Relaxed surfaces of Na4CaScP3O12 (R3c)

Miller indices refer to the conventional cell with roughly a = 9.3 Å, c = 22.7 Å. A slab's termination, or an adsorbate's site, needn't be the most stable one. Unless it was free, the lattice is the bulk crystal's, which may come from another functional.

A (01-12) slab (4 Ca, 16 Na, 48 O, 12 P and 4 Sc atoms), relaxed in r2SCAN with the first 32 atoms held:
84
Lattice="8.943 0 0 0 9.2535 0 0 0 28.7404" pbc="T T F"
O 7.075 1.106 12.142
O 2.604 3.521 12.142
O 8.589 6.454 12.354
O 4.117 7.427 12.354
O 5.73 5.542 12.676
O 1.259 8.339 12.676
Sc 3.214 0 12.844
Sc 7.685 4.627 12.844
O 4.931 1.04 13.446
O 0.459 3.586 13.446
P 6.426 1.491 13.455
P 1.954 3.136 13.455
O 1.953 1.586 13.608
O 6.424 3.041 13.608
Na 2.155 6.291 13.937
Na 6.626 7.59 13.937
O 7.239 0.87 14.593
O 2.768 3.757 14.593
Na 0.583 0 14.804
Na 5.055 4.627 14.804
O 7.371 5.298 14.879
O 2.899 8.583 14.879
Na 3.47 1.692 15.701
Na 7.941 2.934 15.701
O 0.785 5.584 15.703
O 5.257 8.296 15.703
O 3.693 6.392 15.835
O 8.165 7.489 15.835
P 8.283 5.967 15.949
P 3.812 7.913 15.949
Ca 6.968 0 16.71
Ca 2.496 4.627 16.71
Na 0.926 1.799 8.225
Na 5.398 2.828 8.225
O 2.502 0.324 8.567
O 6.973 4.303 8.567
O 4.929 0.767 9.069
O 0.458 3.86 9.069
O 7.765 1.981 9.248
O 3.294 2.646 9.248
P 3.471 1.12 9.43
P 7.943 3.507 9.43
Na 7.706 6.185 9.784
Na 3.234 7.695 9.784
Ca 6.735 0.122 10.242
Ca 2.264 4.505 10.242
O 4.243 5.536 10.636
O 8.715 8.344 10.636
O 1.548 6.613 10.775
O 6.019 7.267 10.775
O 3.233 0.704 10.917
O 7.705 3.923 10.917
P 5.033 6.431 11.599
P 0.561 7.45 11.599
Na 0.36 1.257 11.828
Na 4.831 3.37 11.828
O 0.11 0.881 16.982
O 6.371 2.097 17.039
O 1.899 2.53 17.039
O 4.581 3.746 16.982
O 7.728 5.422 17.266
O 3.256 8.458 17.266
P 0.881 1.833 17.931
P 5.353 2.794 17.931
Na 5.172 5.919 17.938
Na 0.701 7.961 17.938
O 4.431 1.726 18.576
O 8.902 2.9 18.576
O 3.033 5.672 18.705
O 7.504 8.209 18.705
O 1.559 0.968 19.03
O 6.031 3.659 19.03
Sc 7.952 4.68 19.104
Sc 3.481 9.2 19.104
O 0.662 5.746 19.517
O 5.134 8.134 19.517
O 6.604 6.14 19.841
O 2.133 7.74 19.841
P 2.146 6.154 19.875
P 6.618 7.726 19.875
Na 4.676 4.931 20.637
Na 0.204 8.949 20.637
O 2.616 5.618 21.187
O 7.088 8.262 21.187

A (0001) slab (4 Ca, 16 Na, 48 O, 12 P and 4 Sc atoms), relaxed in r2SCAN with the first 36 atoms held:
84
Lattice="9.2535 0 0 -4.6267 8.0138 0 0 0 29.0578" pbc="T T F"
O -0.87 1.536 12.498
P -1.491 2.934 12.471
P 2.831 5.256 12.471
O 3.732 6.492 12.498
P -1.34 7.838 12.471
O -2.862 8 12.498
Na 6.319 0.227 12.598
O 3.956 1.228 12.563
Na 1.664 2.428 12.598
O 6.213 2.812 12.563
O 3.712 3.974 12.563
Na 5.897 5.359 12.598
O -1.04 3.834 13.664
O 1.827 5.196 13.664
O -0.786 6.998 13.664
Ca 0 0 13.98
Na 4.627 2.671 14.376
Sc 0 5.343 14.682
O 0.957 1.829 14.751
O -3.521 6.27 14.751
O 2.564 7.928 14.751
O 5.521 1.15 16.084
P 1.34 2.496 16.057
O 2.862 2.657 16.084
O 0.671 3.899 16.149
O 5.497 4.207 16.084
O -1.586 5.483 16.149
P -3.136 5.605 16.057
O 0.915 6.645 16.149
P 1.795 7.927 16.057
Na 3.356 0.016 16.183
Na 7.561 2.898 16.183
Na 2.963 5.099 16.183
O 0.786 1.655 17.25
O -3.586 6.505 17.25
O 2.8 7.867 17.25
O 7.327 0.833 7.889
O 1.685 1.252 7.889
O 4.869 5.929 7.889
Sc 0 0 8.394
O 1.196 3.7 8.695
O -2.021 5.128 8.695
O 0.825 7.2 8.695
Na -1.64 2.899 9.026
Na 2.936 5.144 9.026
Na -1.296 7.985 9.026
P 6.519 0.196 9.065
P 1.537 2.27 9.065
P 5.824 5.548 9.065
O 0.328 1.627 9.795
O -3.382 6.916 9.795
O 3.054 7.485 9.795
O 5.895 1.345 9.945
O 2.844 2.237 9.945
O 5.142 4.432 9.945
Ca 0 5.343 10.059
Sc 4.627 2.671 11.018
Na 0 0 11.196
O -1.139 3.702 11.203
O 1.99 5.177 11.203
O -0.851 7.149 11.203
Ca 4.627 2.671 17.627
Na 0 5.343 17.738
Sc 0 0 18.279
O 3.817 0.753 18.677
O 6.693 2.929 18.677
O 3.37 4.332 18.677
O -0.117 3.607 19.141
O 1.562 6.11 19.141
O -1.445 6.311 19.141
Na 6.108 0.342 19.326
Na 1.869 2.553 19.326
Na 5.903 5.119 19.326
P -1.353 2.857 19.662
P 2.829 5.413 19.662
P -1.476 7.757 19.662
O 1.643 0.195 19.766
O 8.263 1.326 19.766
O 3.974 6.493 19.766
Ca 0 5.343 20.728
O -1.696 3.523 20.995
O 2.424 4.784 20.995
O -0.728 7.721 20.995
Na 0 0 21.328

A (11-23) slab (6 Ca, 24 Na, 72 O, 18 P and 6 Sc atoms), relaxed in r2SCAN with the first 48 atoms held:
126
Lattice="8.943 0 0 -4.1556 15.2958 0 0 0 26.7138" pbc="T T F"
Na 1.839 5.04 11.317
O 6.76 0.594 11.398
Na 4.739 6.914 11.405
O 3.041 12.89 11.428
Na -1.318 8.827 11.509
Sc 2.898 1.892 11.571
O 7.055 6.336 11.755
Na 0.404 13.614 11.839
Na 6.31 3.861 11.863
O -0.194 11.242 11.87
O -1.867 13.698 12.413
O 6.085 10.264 12.537
O 4.615 1.201 12.554
O 0.469 6.423 12.623
O 1.614 9.809 12.748
P 6.11 0.796 12.751
O 1.637 0.774 12.93
P -0.976 6.179 13.007
O 2.584 3.356 13.135
O 3.378 5.746 13.083
Ca 2.18 7.715 13.135
O 4.278 8.667 13.062
P 0.567 10.835 13.134
Na 0.267 2.715 13.349
P -2.517 14.599 13.442
O 6.923 1.837 13.523
O -1.094 4.75 13.544
Sc 3.214 12.989 13.515
O 1.953 14.749 13.541
P 5.039 9.894 13.569
O 4.931 14.187 13.624
O 1.259 12.088 13.746
O 4.941 3.962 13.763
P 3.496 4.413 13.825
O 4.117 11.126 13.837
O -1.431 7.264 14.033
O -0.354 10.243 14.246
O -1.704 14.514 14.736
Na 3.154 1.557 14.875
Na 4.875 7.109 14.851
O 5.73 9.55 14.922
Ca 6.652 3.516 15.078
Na -2.317 11.938 15.205
O 3.041 4.493 15.316
O 2.604 7.492 15.286
Na 0.583 13.813 15.293
Na 7.625 0.43 15.396
Sc -1.258 8.791 15.459
O 5.178 9.681 7.709
Na 3.192 2.18 7.766
O -2.191 14.502 7.977
Na 0.223 0.505 8.055
Na -2.562 12.282 8.109
O 1.094 2.763 8.16
O 5.444 2.916 8.232
O 2.434 8.001 8.188
Na 4.19 6.564 8.258
O 4.298 0.018 8.484
Sc 3.257 9.897 8.592
O 3.557 4.529 8.673
O 6.286 7.742 9.048
P 5.857 9.227 9.04
P -1.12 14.671 9.063
P 4.788 3.861 9.234
O 2.705 11.796 9.151
Ca 6.124 1.001 9.338
O 3.336 14.273 9.254
P 0.351 3.012 9.448
O 0.227 7.399 9.487
O -1.961 10.161 9.462
O 8.173 1.976 9.562
O -0.241 4.471 9.58
P 1.67 7.913 9.57
O 5.804 4.996 9.691
Sc -1.384 6.067 9.742
Na 0.434 11.325 9.677
O -0.826 13.26 9.669
O 1.682 9.443 9.903
O 4.969 12.466 9.873
P 3.513 12.925 9.924
O 4.61 9.319 9.999
O 2.509 0.351 10.175
O 4.445 3.012 10.505
O 2.512 7.143 10.573
O 1.252 2.877 10.724
Na 0.034 0.275 11.105
Ca -2.239 11.945 11.188
Na 3.294 10.39 11.522
Na 2.382 10.56 15.437
O 2.979 13.226 15.557
O -0.162 3.024 15.671
O 6.045 1.728 16.297
Na 0.201 5.333 16.282
O 1.552 1.428 16.399
O 0.41 8.026 16.387
O 6.378 7.567 16.625
P 1.932 7.718 16.655
O 0.709 11.356 16.679
O 6.94 5.094 16.752
P 0.595 2.496 16.921
O 4.126 0.367 17.002
O -1.527 10.145 16.975
O 4.018 11.478 17.019
P 3.643 12.977 16.961
Na 5.012 9.447 17.145
O 4.787 13.977 17.074
Ca -2.035 14.734 17.15
Sc 3.166 4.611 17.29
P 4.999 1.563 17.422
O 4.181 2.906 17.437
O 2.563 8.932 17.371
O -1.355 12.582 17.358
O 1.354 3.717 17.529
P 6.25 6.256 17.499
O 1.969 6.424 17.467
P -0.581 11.278 17.516
O 4.738 5.927 17.557
O -0.336 1.924 17.98
O 2.641 13.214 18.1
Ca 2.088 11.003 18.415
Na 6.956 3.395 18.524
Na 7.438 0.113 18.626
Na -0.807 8.391 18.587
O 5.657 1.415 18.778
O 6.882 6.513 18.845
O -0.148 10.847 18.931
